Relaxed structures from a DFT study of interstitial O in amorphous In-Ga-Zn oxide (In:Ga:Zn = 1:4:1)

They can include metastable forms and reference structures, such as a clean host or a free molecule. Learned potentials proposed many of the starting structures, and made any amorphous part.

A periodic cell (Ga48In12O103Zn12, charge -2), relaxed in HSE06:
175
Lattice="12.8658 0 0 0 12.8658 0 0 0 12.8658" pbc="T T T"
O 4.718 6.354 0.034
O 10.172 1.957 0.113
Ga 9.743 6.627 0.346
O 10.017 12.087 0.293
O 7.369 12.29 0.287
O 12.612 3.54 0.438
O 7.414 2.025 0.523
Ga 8.8 0.673 0.569
O 1.707 6.826 0.62
In 6.615 7.1 0.58
Ga 3.979 11.155 0.708
O 4.233 0.448 0.764
Ga 8.004 3.834 0.764
Zn 4.722 4.505 0.775
O 11.514 6.857 0.832
O 9.625 4.807 0.933
O 0.05 9.176 0.933
Zn 7.44 10.499 0.955
O 2.158 11.695 1.095
Ga 5.778 1.46 1.29
Ga 11.523 2.276 1.301
In 2.034 0.919 1.415
Zn 12.09 5.115 1.369
O 6.686 5.154 1.486
O 6.395 8.955 1.507
O 12.783 0.993 1.777
O 3.142 4.504 1.929
O 9.035 10.093 2.03
Ga 1.981 5.88 2.142
Ga 10.019 11.654 2.146
O 9.094 7.002 2.201
O 5.365 3.011 2.259
O 9.299 0.516 2.424
O 4.284 10.62 2.504
Ga 12.488 9.552 2.612
O 11.803 11.303 2.607
O 8.173 3.419 2.722
O 6.37 0.543 2.827
O 11.067 3.15 2.849
O 0.435 5.271 2.852
Ga 9.474 8.571 2.974
Ga 5.536 9.371 3.05
Zn 2.463 10.931 3.042
O 2.474 2.067 3.057
In 9.454 5.08 3.083
O 2.881 7.162 3.183
Ga 12.77 12.72 3.219
Ga 3.83 3.331 3.27
Ga 6.533 4.277 3.305
O 1.208 9.628 3.523
O 11.181 8.786 3.635
O 1.663 12.576 3.681
In 8.12 1.548 3.821
O 5.619 7.735 3.914
O 4.843 4.789 4.052
O 6.43 10.674 4.099
Ga 4.275 6.473 4.162
Ga 5.716 12.379 4.164
O 7.583 5.584 4.311
Ga 11.311 2.288 4.448
O 9.489 11.491 4.355
Ga 1.993 8.233 4.483
O 8.325 8.68 4.462
O 11.805 0.481 4.62
Ga 2.796 0.954 4.574
O 10.661 5.634 4.593
O 4.259 2.124 4.758
O 0.377 7.447 4.768
O 6.913 3.085 4.941
In 12.784 5.393 4.867
Ga 8.088 10.47 4.889
Ga 7.234 7.269 5.02
O 4.033 12.314 4.964
O 9.661 2.094 5.22
O 3.318 9.326 5.26
O 6.82 0.431 5.412
O 12.528 3.273 5.363
Ga 11.98 8.723 5.427
Ga 10.887 11.9 5.476
O 3.428 6.847 5.749
O 12.14 10.587 5.735
Ga 5.746 1.984 5.808
O 1.774 4.81 5.939
Zn 7.708 4.476 6.078
O 1.952 1.504 6.186
Ga 3.53 10.963 6.157
Ga 1.14 3.176 6.431
Ga 10.219 6.039 6.372
O 8.484 6.792 6.535
O 6.147 7.613 6.507
O 10.657 8.069 6.514
Ga 4.441 8.313 6.56
O 1.812 11.497 6.623
O 8.066 10.619 6.719
O 11.993 5.791 6.887
Ga 9.767 2.548 7.047
O 9.428 4.35 6.968
O 0.495 8.639 6.956
Zn 8.077 12.705 7.013
O 4.861 10.113 7.097
O 10.229 12.519 7.056
Ga 2.709 5.918 7.242
Zn 9.089 8.88 7.163
Ga 0.491 10.394 7.397
Ga 1.951 0.265 7.541
O 5.235 2.261 7.52
O 6.488 5.038 7.488
O 8.34 1.637 7.731
Ga 12.719 7.163 7.842
O 11.289 1.991 7.931
Ga 7.2 6.767 7.918
O 3.546 4.468 8.085
O 3.778 7.535 8.097
O 0.993 3.221 8.283
In 6.522 10.472 8.343
O 6.503 12.546 8.275
O 3.588 12.564 8.251
Ga 5.353 3.963 8.391
Ga 11.452 12.811 8.402
O 1.411 6.396 8.525
O 7.68 8.673 8.534
O 0.515 0.329 8.632
O 12.031 10.905 8.551
Ga 5.14 0.882 8.887
Ga 12.144 3.181 9.019
O 1.895 10.015 8.964
Ga 2.578 3.437 9.268
O 11.696 7.658 9.293
Ga 2.977 8.547 9.366
Ga 8.073 1.536 9.545
O 11.207 4.655 9.502
O 7.985 6.376 9.542
Ga 3.11 11.335 9.594
O 3.571 1.98 9.665
O 6.428 2.365 9.758
O 4.29 9.912 9.842
O 9.317 2.78 10.09
O 5.26 4.707 10.122
O 11.039 0.123 10.199
In 11.927 9.638 10.223
In 9.004 4.771 10.29
Ga 11.587 6.198 10.41
Zn 1.675 6.096 10.482
O 6.953 10.471 10.477
O 5.221 0.072 10.645
In 8.315 8.31 10.581
O 8.299 0.154 10.733
O 12.559 2.32 10.681
O 3.144 7.328 10.748
O 9.899 9.772 10.682
In 0.432 0.209 10.752
Zn 4.933 6.426 10.842
O 2.014 4.167 10.852
O 2.424 12.266 10.997
Zn 10.589 1.795 11.13
Ga 6.096 3.457 11.205
O 6.104 7.956 11.247
O 10.021 6.285 11.329
O 0.544 8.655 11.325
Ga 5.416 9.633 11.257
Zn 9.93 11.648 11.28
Ga 6.748 12.153 11.378
O 0.093 5.982 11.547
O 12.638 11.308 11.512
In 3.725 1.177 11.611
O 7.572 4.338 11.848
Ga 0.817 3.252 11.886
O 1.747 1.66 12.335
O 4.897 2.855 12.441
In 1.245 10.332 12.521
O 5.456 10.908 12.533
O 8.383 7.768 12.624
O 3.212 9.603 12.7
Ga 0.125 7.531 12.786
Zn 3.262 7.688 12.766
